Relaxed structures from a DFT study of the gas-phase protolysis Ni(CH2CHCH2)Cp + CH3OH → Ni(CH3O)Cp + CH3CHCH2

They can include metastable forms and fragments. Learned potentials proposed many of the starting structures.

The products' complex (9 C, 14 H, 1 Ni and 1 O atoms, singlet), relaxed in ωB97X-D3(BJ):
25
pbc="F F F"
Ni 0.337 0.173 0.238
C -2.538 -0.511 0.469
H -3.547 -0.27 0.845
H -2.607 -0.6 -0.626
C -1.584 0.583 0.866
H -1.802 1.574 0.45
C -0.709 0.52 1.938
H -0.608 -0.403 2.513
H -0.299 1.435 2.375
C 2.283 0.257 -0.617
H 2.989 -0.566 -0.511
C 1.288 0.374 -1.669
H 1.144 -0.335 -2.482
C 0.552 1.544 -1.44
H -0.286 1.912 -2.032
C 1.03 2.111 -0.208
H 0.637 3.012 0.264
C 2.172 1.372 0.232
H 2.765 1.571 1.123
C 0.203 -2.463 -0.551
H 1.171 -2.493 -1.098
H -0.007 -3.498 -0.215
H -0.581 -2.203 -1.296
O 0.215 -1.618 0.556
H -2.215 -1.476 0.879
